Relaxed structures from a DFT study of interstitial C near the interface of SiO2 on 4H-SiC(1-100)

They can include metastable forms and reference structures, such as a clean host or a free molecule. Learned potentials proposed many of the starting structures, and made any amorphous part.

A periodic cell (C81H4O69Si112, charge -2), relaxed in r2SCAN:
266
Lattice="12.3112 0 0 0 10.0772 0 -0.1149 0.7693 25.09" pbc="T T T"
C 4.63 7.165 0.142
Si 7.648 5.145 0.176
Si 4.555 5.25 0.156
C 7.786 7.048 0.197
C 1.515 7.159 0.221
H 3.058 10 0.16
Si 10.781 5.118 0.325
Si 1.504 5.268 0.294
C 10.77 7.01 0.358
C 6.099 4.548 1.028
Si 0.009 2.624 1.139
Si 6.121 2.662 1.118
Si 3.05 2.754 1.098
C 0.018 4.51 1.148
C 9.185 4.513 1.091
Si 3.08 7.734 1.125
Si 6.186 7.745 1.05
C 6.191 9.627 1.143
Si 9.212 2.669 1.201
C 3.059 4.649 1.157
Si -0.004 7.734 1.176
Si 9.241 7.732 1.191
C 3.067 9.601 1.183
C 9.218 9.626 1.161
C 12.258 9.612 1.175
Si 1.523 0.166 2.033
Si 4.615 0.173 2.013
C 1.552 2.059 2.004
C 4.573 2.071 1.974
C 7.661 2.056 2.035
C 10.769 2.055 2.046
Si 7.689 0.16 2.078
Si 10.748 0.16 2.085
C 6.17 7.085 2.839
Si 0 5.172 2.931
Si 3.07 5.217 2.931
Si 6.136 5.184 2.859
Si 9.214 5.182 2.889
C -0.001 7.074 2.927
C 3.075 7.106 2.903
C 9.232 7.079 2.931
C 7.682 4.561 3.75
Si 1.536 2.677 3.799
Si 4.592 2.674 3.779
Si 7.677 2.673 3.803
Si 10.766 2.677 3.817
C 1.536 4.566 3.816
C 4.607 4.565 3.775
C 10.76 4.564 3.787
Si 1.536 7.715 3.823
Si 4.622 7.717 3.783
Si 7.685 7.703 3.807
Si 10.77 7.704 3.83
C 1.519 9.604 3.804
C 4.614 9.605 3.787
C 7.691 9.591 3.825
C 10.758 9.594 3.834
C 6.137 2.038 4.647
Si 3.066 0.148 4.695
Si 6.144 0.147 4.7
Si -0.011 0.158 4.715
Si 9.223 0.153 4.724
C 3.061 2.045 4.67
C 9.225 2.05 4.683
C -0.006 2.056 4.688
Si 7.699 5.187 5.541
Si 1.533 5.191 5.606
Si 4.618 5.186 5.568
Si 10.766 5.198 5.581
C 1.528 7.085 5.598
C 4.61 7.084 5.56
C 7.683 7.08 5.572
C 10.764 7.09 5.594
Si 6.144 2.66 6.426
C 6.174 4.55 6.372
C 9.239 4.568 6.436
Si -0.016 2.686 6.476
Si 3.067 2.666 6.457
Si 9.224 2.682 6.469
C -0.014 4.574 6.484
C 3.075 4.559 6.47
Si -0.017 7.718 6.5
Si 3.072 7.697 6.496
Si 6.142 7.694 6.484
Si 9.217 7.712 6.488
C -0.016 9.608 6.482
C 3.051 9.581 6.465
C 6.149 9.576 6.461
C 9.227 9.601 6.482
C 4.603 1.978 7.249
C 7.683 2.041 7.305
C 1.514 2.062 7.346
Si 4.602 10.191 7.342
C 10.765 2.068 7.37
Si 1.52 10.242 7.374
Si 7.68 10.229 7.365
Si 10.759 10.248 7.386
Si 6.192 5.159 8.161
Si 9.23 5.196 8.243
Si -0.026 5.214 8.286
Si 3.098 5.173 8.287
C -0.035 7.109 8.281
C 3.065 7.078 8.288
C 6.131 7.061 8.252
C 9.209 7.094 8.253
C 4.69 4.434 8.92
Si 4.639 2.605 9.004
C 7.717 4.561 9.043
Si 1.504 2.699 9.13
Si 7.665 2.687 9.085
C 4.593 9.576 9.125
C 7.688 9.589 9.123
Si 10.75 2.706 9.172
C 1.511 4.589 9.173
C 10.75 4.596 9.18
Si 1.512 7.738 9.16
Si 4.615 7.677 9.207
Si 7.659 7.707 9.164
Si 10.716 7.739 9.173
C 1.506 9.629 9.15
C 10.758 9.628 9.158
C 6.143 2.003 9.905
C 3.072 2.069 9.906
C 9.198 2.063 9.982
Si 3.065 10.242 10.016
Si 6.145 10.253 9.983
Si 9.205 10.264 10.03
C -0.014 2.102 10.093
Si -0.03 10.276 10.074
C 5.349 4.498 10.273
Si 7.308 5.194 10.876
C 7.588 7.144 10.945
C 1.476 7.169 10.947
Si 1.462 5.279 10.957
Si 10.632 5.262 10.984
C 10.66 7.162 10.975
C 4.598 7.215 11.064
Si 3.031 2.784 11.604
Si 5.951 3.024 11.589
Si 4.698 5.407 11.583
Si 9.144 2.727 11.742
C 9.023 4.593 11.725
Si 3.04 7.781 11.84
Si 12.22 7.787 11.801
C 3.041 9.646 11.815
C 6.115 9.736 11.768
C 9.181 9.7 11.823
Si 12.251 2.786 11.915
C 2.939 4.667 11.888
C 12.195 4.682 11.928
Si 9.1 7.81 11.86
Si 6.136 7.883 11.883
C -0.051 9.652 11.877
C 6.223 4.791 12.467
C 1.571 2.109 12.633
C 4.487 2.207 12.581
C 7.535 2.209 12.581
Si 4.585 10.402 12.632
Si 7.608 10.425 12.64
C 10.68 2.113 12.679
Si 1.532 10.291 12.677
Si 10.712 10.322 12.757
O 8.876 4.875 13.183
O 3.111 6.991 13.306
O 12.144 7.133 13.311
O 6.328 7.617 13.534
O 8.921 7.584 13.512
Si 2.82 5.39 13.571
Si -0.045 5.533 13.623
H 10.591 2.51 13.7
Si 7.369 4.438 13.764
O 2.069 2.575 13.944
O 7.457 2.79 13.938
H 4.611 9.943 14.04
Si 3.718 2.861 14.11
O 1.688 9.77 14.217
O 7.633 9.813 14.176
O 1.397 5.304 14.322
Si 7.637 8.186 14.341
O 10.806 9.862 14.346
O 3.865 4.485 14.452
O 11.249 5.128 14.819
O 7.075 5.044 15.235
O 4.147 2.139 15.482
Si 1.745 9.037 15.643
O 2.782 7.783 15.755
Si 11.184 9.444 15.857
O 7.649 7.892 15.95
O 0.227 8.546 15.953
Si 11.201 4.707 16.368
O 5.095 6.45 16.38
O 10.925 3.114 16.482
Si 6.142 5.204 16.528
O 9.971 8.712 16.606
O 2.255 10.129 16.748
O 11.511 0.643 16.786
Si 4.014 7.564 16.793
Si 4.133 2.901 16.901
O 5.429 3.832 17.01
O 9.934 5.442 17.048
O 2.884 3.924 17.08
O 4.623 9.076 17.074
O 0.31 4.967 17.172
Si 8.524 8.404 17.241
Si 11.654 2.059 17.462
O 0.888 2.47 17.692
O 7.189 5.425 17.724
Si 3.571 10.191 17.697
Si 1.456 3.983 17.807
O 4.112 1.628 17.927
O 7.791 9.693 17.969
Si 8.73 5.604 18.116
O 3.316 7.112 18.198
O 8.739 7.233 18.385
O 11.02 2.141 18.946
O 8.969 4.41 19.225
O 3.19 9.61 19.173
O 1.765 4.375 19.348
Si 3.358 8.032 19.529
Si 8.035 10.235 19.503
O 9.609 9.829 19.631
O 7.904 1.816 19.793
O 4.832 7.81 20.148
Si 8.586 3.265 20.342
O 11.714 8.171 20.325
O 2.102 7.6 20.433
Si 11.289 2.161 20.541
O 7.035 9.338 20.48
Si 10.693 9.382 20.737
Si 1.203 4.353 20.857
O 0.207 3.089 21.016
Si 0.63 7.353 21.048
O 9.917 2.78 21.137
O 0.387 5.749 21.066
Si 6.135 8.079 21.058
O 11.564 10.721 21.053
O 6.963 6.683 21.21
O 7.779 4.173 21.453
O 2.452 4.15 21.909
O 9.698 8.962 21.931
Si 7.81 5.652 22.151
O 9.26 6.414 22.333
O 5.526 8.318 22.531
O 0.641 7.908 22.551
Si 9.401 7.878 23.059
O 2.964 8.939 23.097
Si 2.761 4.496 23.463
Si 1.434 8.776 23.638
Si 4.498 8.903 23.611
O 4.115 5.402 23.725
O 7.313 5.476 23.693
O 0.803 10.292 23.673
O 4.985 10.472 23.722
O 7.668 0.87 23.841
O 10.519 0.84 23.872
O 1.478 5.412 23.875
O 8.025 8.223 23.892
H 10.736 5.484 24.001
O 10.681 8.108 24.029
Si 6.194 1.089 24.544
O 2.874 3.243 24.53
Si 12.006 1.013 24.554
Si 9.094 1.175 24.587
O -0.073 2.633 24.741
O 5.983 2.7 24.721
O 9.107 2.799 24.785

A periodic cell (C81H4O69Si112, charge -2), relaxed in r2SCAN:
266
Lattice="12.3112 0 0 0 10.0772 0 -0.1149 0.7693 25.09" pbc="T T T"
Si 7.619 5.17 0.195
Si 4.527 5.282 0.184
C 7.755 7.075 0.204
C 1.489 7.189 0.239
C 4.603 7.197 0.159
H 3.045 10.038 0.187
Si 10.743 5.151 0.344
Si 1.477 5.297 0.317
C 10.738 7.043 0.361
Si 6.088 2.693 1.15
Si 12.284 2.653 1.143
Si 3.024 2.779 1.131
C 9.15 4.545 1.119
C 6.072 4.58 1.052
Si 3.054 7.77 1.149
Si 6.159 7.779 1.071
Si 9.176 2.7 1.229
C 12.291 4.542 1.157
C 3.032 4.679 1.181
Si 9.211 7.767 1.198
Si 12.274 7.769 1.183
C 3.043 9.635 1.209
C 12.227 9.645 1.185
C 6.162 9.659 1.171
C 9.184 9.66 1.184
C 1.508 2.088 1.998
C 4.55 2.102 2.008
Si 1.495 0.199 2.056
Si 4.588 0.207 2.057
Si 7.655 0.197 2.113
Si 10.72 0.191 2.103
C 7.627 2.093 2.071
C 10.735 2.087 2.063
Si 6.108 5.221 2.891
Si 9.179 5.22 2.913
Si 12.276 5.21 2.941
C 3.052 7.141 2.924
C 6.149 7.122 2.858
C 9.207 7.117 2.937
C 12.277 7.11 2.927
Si 3.041 5.249 2.959
Si 1.496 2.713 3.79
Si 4.55 2.707 3.826
Si 7.641 2.708 3.843
Si 10.736 2.707 3.834
C 1.492 4.595 3.814
C 4.585 4.595 3.804
C 7.651 4.598 3.792
C 10.723 4.597 3.807
Si 10.746 7.741 3.836
Si 1.504 7.762 3.827
Si 4.6 7.759 3.808
Si 7.668 7.758 3.814
C 1.502 9.647 3.821
C 4.598 9.646 3.828
C 7.655 9.641 3.862
C 10.733 9.627 3.852
C 2.999 2.104 4.647
Si 9.2 0.185 4.741
Si 12.287 0.189 4.728
C 6.11 2.099 4.723
C 9.198 2.084 4.715
C 12.268 2.089 4.701
Si 3.073 0.198 4.775
Si 6.092 0.202 4.78
Si 1.473 5.213 5.595
Si 4.589 5.208 5.594
Si 10.74 5.23 5.596
Si 7.701 5.262 5.569
C 1.454 7.07 5.568
C 4.607 7.091 5.57
C 7.712 7.122 5.566
C 10.745 7.119 5.604
C 6.193 4.698 6.445
C 2.945 9.399 6.43
Si 3.035 2.679 6.466
Si 9.215 2.698 6.497
Si 12.257 2.708 6.487
Si 6.202 2.837 6.463
C 3.006 4.631 6.469
C 9.217 4.592 6.481
C 12.252 4.59 6.493
Si 3.005 7.612 6.451
Si 6.171 7.681 6.469
Si -0.028 7.751 6.491
Si 9.218 7.756 6.485
C 6.184 9.524 6.498
C -0.028 9.636 6.5
C 9.222 9.637 6.509
C 4.103 1.381 7.034
Si 4.534 9.881 7.331
C 1.442 2.091 7.352
C 7.686 2.069 7.354
C 10.74 2.085 7.4
C 4.717 2.639 7.386
Si 7.666 10.247 7.376
Si 1.567 10.261 7.361
Si 10.762 10.268 7.39
Si 6.146 5.228 8.247
Si -0.032 5.22 8.274
Si 3.067 5.2 8.28
Si 9.22 5.223 8.262
C -0.024 7.117 8.284
C 3.071 7.079 8.282
C 6.17 7.101 8.264
C 9.223 7.12 8.268
Si 1.507 2.688 9.101
Si 7.67 2.689 9.122
Si 4.642 2.825 9.136
C 7.676 4.581 9.111
Si 1.538 7.742 9.143
Si 10.767 2.707 9.184
C 1.499 4.577 9.156
C 10.742 4.602 9.213
C 4.635 4.683 9.25
Si 4.639 7.662 9.186
Si 7.687 7.749 9.155
Si 10.748 7.748 9.176
C 4.633 9.504 9.175
C 1.526 9.628 9.155
C 7.702 9.633 9.16
C 10.773 9.636 9.179
C 3.092 2.058 9.897
C 6.128 2.054 9.989
C 9.213 2.076 10.033
Si 3.104 10.233 9.961
Si 6.135 10.243 9.993
Si 9.234 10.272 10.048
C 0.003 2.092 10.113
Si 0.004 10.268 10.072
Si 1.503 5.232 10.912
Si 7.662 5.227 10.853
C 1.535 7.124 10.936
Si 4.666 5.242 11.031
Si 10.733 5.254 11.013
C 4.68 7.105 10.995
C 7.695 7.129 10.952
C 10.728 7.147 10.995
Si 3.054 2.694 11.597
Si 6.092 2.663 11.727
Si 9.226 2.682 11.797
C 3.042 4.583 11.769
C 9.141 4.559 11.785
Si 3.119 7.705 11.791
Si -0.011 7.76 11.805
Si 6.188 7.805 11.849
C 3.09 9.574 11.792
C 6.16 9.674 11.784
C 9.239 9.688 11.848
Si 0.001 2.748 11.916
C 6.231 4.539 11.888
C -0.032 4.645 11.931
Si 9.194 7.812 11.876
C -0.003 9.621 11.883
C 1.626 2.048 12.643
C 4.531 2.087 12.602
C 7.628 2.113 12.658
C 10.754 2.084 12.722
Si 1.587 10.223 12.67
Si 4.603 10.271 12.653
Si 7.667 10.326 12.683
Si 10.78 10.288 12.783
O 8.727 4.936 13.168
O 3.253 6.929 13.26
O -0.059 7.102 13.317
Si 7.184 4.437 13.532
Si 2.982 5.331 13.462
O 6.406 7.489 13.486
O 9.002 7.558 13.521
Si 0.087 5.502 13.607
H 10.685 2.473 13.747
O 7.348 2.83 13.921
O 2.129 2.512 13.954
Si 3.77 2.774 14.117
H 4.633 9.821 14.064
O 1.557 5.233 14.221
O 1.721 9.726 14.219
O 7.642 9.718 14.209
O 4.001 4.404 14.349
Si 7.682 8.088 14.339
O 10.835 9.832 14.372
O 11.38 5.097 14.804
O 6.678 5.115 14.884
O 4.196 2.081 15.497
O 2.797 7.753 15.75
Si 1.764 9.01 15.653
O 7.671 7.804 15.941
Si 11.197 9.416 15.891
O 0.245 8.524 15.976
Si 11.328 4.69 16.36
Si 6.112 5.167 16.385
O 11.017 3.101 16.462
O 5.082 6.422 16.458
O 9.971 8.682 16.621
O 2.282 10.11 16.747
O 11.523 0.619 16.812
Si 3.994 7.538 16.83
Si 4.191 2.85 16.915
O 5.481 3.796 16.973
O 2.95 3.874 17.099
O 0.437 4.939 17.148
O 10.111 5.455 17.085
O 4.628 9.039 17.104
Si 8.517 8.353 17.243
O 7.401 5.284 17.313
Si 11.698 2.041 17.474
O 0.936 2.434 17.723
Si 3.584 10.163 17.719
Si 1.528 3.941 17.839
O 4.165 1.587 17.943
Si 8.797 5.542 18.025
O 7.777 9.639 17.964
O 3.258 7.11 18.218
O 8.69 7.152 18.36
O 11.032 2.155 18.937
O 8.907 4.369 19.162
O 3.175 9.604 19.189
O 1.807 4.349 19.377
Si 8.02 10.207 19.5
Si 3.332 8.025 19.556
O 9.597 9.806 19.614
O 7.89 1.793 19.782
O 4.816 7.793 20.14
Si 8.56 3.255 20.325
O 11.695 8.168 20.343
Si 11.282 2.169 20.539
O 2.082 7.608 20.465
O 7.014 9.321 20.472
Si 10.672 9.382 20.745
Si 1.208 4.352 20.88
O 11.541 0.648 21.044
O 0.201 3.092 21.015
O 9.904 2.793 21.109
O 0.383 5.746 21.059
Si 0.61 7.354 21.077
Si 6.103 8.076 21.075
O 6.919 6.677 21.231
O 7.773 4.186 21.431
O 2.441 4.159 21.941
O 9.663 8.982 21.93
Si 7.792 5.657 22.164
O 9.232 6.439 22.322
O 5.476 8.35 22.528
O 0.619 7.912 22.574
Si 9.366 7.898 23.065
O 2.931 8.974 23.111
Si 2.745 4.519 23.5
Si 4.466 8.934 23.632
O 4.096 5.432 23.748
O 7.309 5.478 23.707
Si 1.403 8.802 23.66
O 0.753 10.311 23.676
O 4.963 10.499 23.74
O 7.634 0.897 23.863
O 10.476 0.868 23.885
O 1.457 5.436 23.895
O 7.986 8.237 23.889
H 10.678 5.511 24.019
O 10.646 8.131 24.028
Si 11.967 1.041 24.567
Si 6.163 1.12 24.576
Si 9.056 1.208 24.613
O 2.859 3.267 24.558
O 5.957 2.732 24.748
O 12.189 2.665 24.739
O 9.064 2.831 24.811

A periodic cell (C81H4O69Si112, charge -1, net moment 1 μB), relaxed in r2SCAN:
266
Lattice="12.3112 0 0 0 10.0772 0 -0.1149 0.7693 25.09" pbc="T T T"
Si 7.606 5.16 0.181
Si 4.514 5.273 0.174
C 7.746 7.065 0.196
C 1.472 7.175 0.232
C 4.589 7.186 0.151
H 3.021 10.022 0.17
Si 10.725 5.136 0.349
Si 1.461 5.284 0.309
C 10.726 7.028 0.373
C 6.059 4.571 1.047
Si 6.078 2.686 1.137
Si 3.011 2.774 1.12
C 9.128 4.534 1.127
Si 3.038 7.755 1.129
Si 6.146 7.767 1.053
Si 12.274 2.642 1.151
Si 9.162 2.689 1.222
C 12.278 4.528 1.163
C 3.017 4.669 1.178
Si 9.193 7.752 1.196
Si 12.263 7.753 1.184
C 3.025 9.623 1.193
C 6.149 9.649 1.156
C 9.171 9.647 1.174
C 12.214 9.631 1.187
Si 1.48 0.187 2.037
Si 4.574 0.196 2.023
C 1.508 2.079 2.018
C 4.534 2.095 2
Si 7.644 0.183 2.091
Si 10.702 0.179 2.092
C 7.612 2.08 2.066
C 10.72 2.074 2.062
C 6.128 7.109 2.849
Si 3.024 5.242 2.945
Si 6.087 5.21 2.878
Si 9.149 5.205 2.919
Si 12.254 5.193 2.94
C 3.034 7.13 2.914
C 9.181 7.101 2.944
C 12.263 7.095 2.939
Si 1.49 2.697 3.807
Si 4.55 2.7 3.8
Si 7.624 2.699 3.832
Si 10.714 2.696 3.828
C 1.481 4.587 3.818
C 4.564 4.592 3.803
C 7.613 4.587 3.81
C 10.695 4.584 3.807
Si 1.492 7.739 3.824
Si 4.583 7.743 3.787
Si 7.638 7.727 3.817
Si 10.721 7.726 3.833
C 1.478 9.627 3.812
C 4.576 9.632 3.801
C 7.645 9.616 3.844
C 10.71 9.615 3.844
Si 3.027 0.174 4.698
Si 6.101 0.177 4.716
Si 9.178 0.176 4.734
Si 12.256 0.178 4.713
C 3.019 2.069 4.686
C 6.09 2.073 4.692
C 9.174 2.074 4.713
C 12.255 2.074 4.691
Si 1.468 5.215 5.591
Si 4.556 5.216 5.591
Si 7.613 5.215 5.609
Si 10.694 5.219 5.591
C 1.487 7.11 5.6
C 4.576 7.113 5.572
C 7.637 7.106 5.592
C 10.713 7.11 5.599
Si 3.021 2.688 6.468
Si 6.085 2.689 6.476
Si 9.175 2.701 6.495
Si 12.246 2.7 6.467
C 3.005 4.584 6.452
C 6.072 4.582 6.506
C 9.161 4.59 6.491
C 12.227 4.588 6.464
Si 3.037 7.731 6.487
Si 6.108 7.728 6.492
Si 9.177 7.738 6.492
Si 12.251 7.737 6.49
C 3.022 9.614 6.47
C 6.112 9.613 6.482
C 9.184 9.628 6.499
C 12.253 9.624 6.481
C 4.56 2.032 7.312
C 1.463 2.071 7.331
C 7.634 2.082 7.362
C 10.722 2.084 7.38
Si 4.566 10.236 7.357
Si 1.481 10.255 7.363
Si 7.645 10.263 7.381
Si 10.726 10.263 7.388
Si 2.974 5.21 8.232
Si 12.213 5.221 8.245
Si 6.041 5.206 8.312
Si 9.158 5.23 8.28
C 3.043 7.109 8.272
C 6.124 7.102 8.268
C 9.184 7.123 8.267
C 12.242 7.112 8.263
Si 1.455 2.685 9.108
Si 4.534 2.672 9.092
Si 7.63 2.715 9.144
C 4.434 4.515 9.104
C 1.422 4.583 9.096
Si 1.485 7.739 9.129
C 1.469 9.612 9.13
C 4.585 9.601 9.132
Si 10.727 2.713 9.173
C 7.613 4.607 9.17
C 10.694 4.606 9.187
Si 4.617 7.705 9.186
Si 7.658 7.756 9.165
Si 10.713 7.75 9.175
C 7.659 9.64 9.15
C 10.736 9.636 9.163
C 2.99 1.981 9.862
C 6.09 2.106 9.982
C 9.178 2.079 10.007
Si 3.027 10.212 9.986
Si 6.115 10.303 10.01
Si 9.203 10.277 10.044
C -0.044 2.095 10.083
Si -0.039 10.269 10.07
C 4.24 4.316 10.635
Si 1.419 5.247 10.858
Si 7.72 5.273 10.933
C 1.511 7.141 10.893
Si 10.748 5.262 10.994
C 4.719 7.202 11.024
C 7.701 7.176 10.957
C 10.719 7.157 10.98
Si 3.084 2.709 11.529
C 2.917 4.542 11.586
Si 6.015 2.814 11.739
Si 4.964 5.48 11.727
Si 9.224 2.69 11.775
C 9.226 4.567 11.793
Si 3.088 7.75 11.774
Si -0.021 7.77 11.793
C 3.065 9.601 11.774
C 9.233 9.708 11.839
C 6.16 9.751 11.783
Si 0.002 2.756 11.901
C -0.052 4.654 11.898
Si 9.2 7.839 11.877
Si 6.219 7.917 11.861
C -0.021 9.628 11.866
C 6.5 4.615 12.148
C 1.614 2.039 12.61
C 4.505 2.113 12.611
C 7.622 2.151 12.637
C 10.749 2.094 12.698
Si 1.564 10.241 12.67
Si 4.585 10.318 12.651
Si 7.673 10.38 12.682
Si 10.777 10.307 12.778
O 9.015 4.859 13.236
Si 3.09 5.381 13.338
O 3.112 7.041 13.251
O -0.057 7.103 13.293
O 6.4 7.559 13.49
O 8.986 7.562 13.512
Si 0.134 5.502 13.576
H 10.675 2.497 13.717
Si 7.478 4.406 13.684
O 2.081 2.506 13.925
O 7.502 2.785 13.97
H 4.607 9.807 14.039
Si 3.706 2.781 14.107
O 1.631 5.207 14.066
O 1.725 9.71 14.201
O 7.66 9.755 14.2
O 3.983 4.394 14.324
Si 7.69 8.128 14.35
O 10.844 9.836 14.356
O 11.475 5.103 14.81
O 6.938 5.119 15.008
O 4.14 2.076 15.48
Si 1.78 8.993 15.637
O 2.804 7.731 15.75
O 7.69 7.832 15.947
Si 11.222 9.425 15.876
O 0.256 8.515 15.956
Si 11.347 4.695 16.358
Si 6.166 5.167 16.425
O 5.105 6.401 16.394
O 11.043 3.105 16.46
O 9.989 8.712 16.611
O 2.303 10.098 16.723
O 11.57 0.627 16.786
Si 4.021 7.516 16.806
Si 4.203 2.847 16.892
O 5.516 3.767 16.905
O 10.072 5.434 17.024
O 2.984 3.894 17.113
O 4.652 9.02 17.075
O 0.439 4.951 17.178
Si 8.549 8.371 17.248
Si 11.733 2.043 17.462
O 7.334 5.332 17.501
O 0.969 2.443 17.713
Si 3.611 10.152 17.687
Si 1.553 3.952 17.838
O 4.193 1.576 17.916
Si 8.816 5.555 18.046
O 7.792 9.646 17.971
O 3.315 7.079 18.209
O 8.764 7.174 18.361
O 11.065 2.133 18.929
O 8.985 4.379 19.177
O 3.199 9.589 19.158
O 1.832 4.348 19.379
Si 3.352 8.014 19.534
Si 8.031 10.219 19.501
O 9.606 9.815 19.626
O 7.907 1.804 19.776
O 4.825 7.794 20.155
Si 8.594 3.257 20.318
O 11.701 8.158 20.327
O 2.092 7.605 20.44
Si 11.303 2.153 20.53
O 7.026 9.332 20.481
Si 10.688 9.376 20.739
Si 1.216 4.343 20.868
O 0.217 3.08 21.014
Si 0.62 7.345 21.049
O 11.563 10.712 21.049
O 9.926 2.772 21.11
O 0.394 5.738 21.054
Si 6.118 8.082 21.072
O 6.942 6.686 21.234
O 7.798 4.185 21.426
O 2.444 4.146 21.94
O 9.688 8.971 21.936
Si 7.803 5.651 22.155
O 9.244 6.426 22.344
O 5.494 8.344 22.537
O 0.617 7.9 22.555
Si 9.378 7.892 23.064
O 2.923 8.957 23.109
Si 2.734 4.505 23.49
Si 1.392 8.786 23.642
Si 4.46 8.923 23.614
O 4.083 5.417 23.75
O 7.303 5.468 23.701
O 0.751 10.299 23.681
O 4.941 10.493 23.736
O 7.623 0.891 23.853
O 10.471 0.862 23.884
O 1.443 5.415 23.897
O 7.997 8.239 23.895
H 10.659 5.489 24.029
O 10.652 8.122 24.045
Si 11.961 1.028 24.561
Si 6.15 1.112 24.555
Si 9.046 1.198 24.598
O 2.846 3.254 24.559
O 5.941 2.723 24.742
O 12.195 2.648 24.757
O 9.054 2.821 24.807
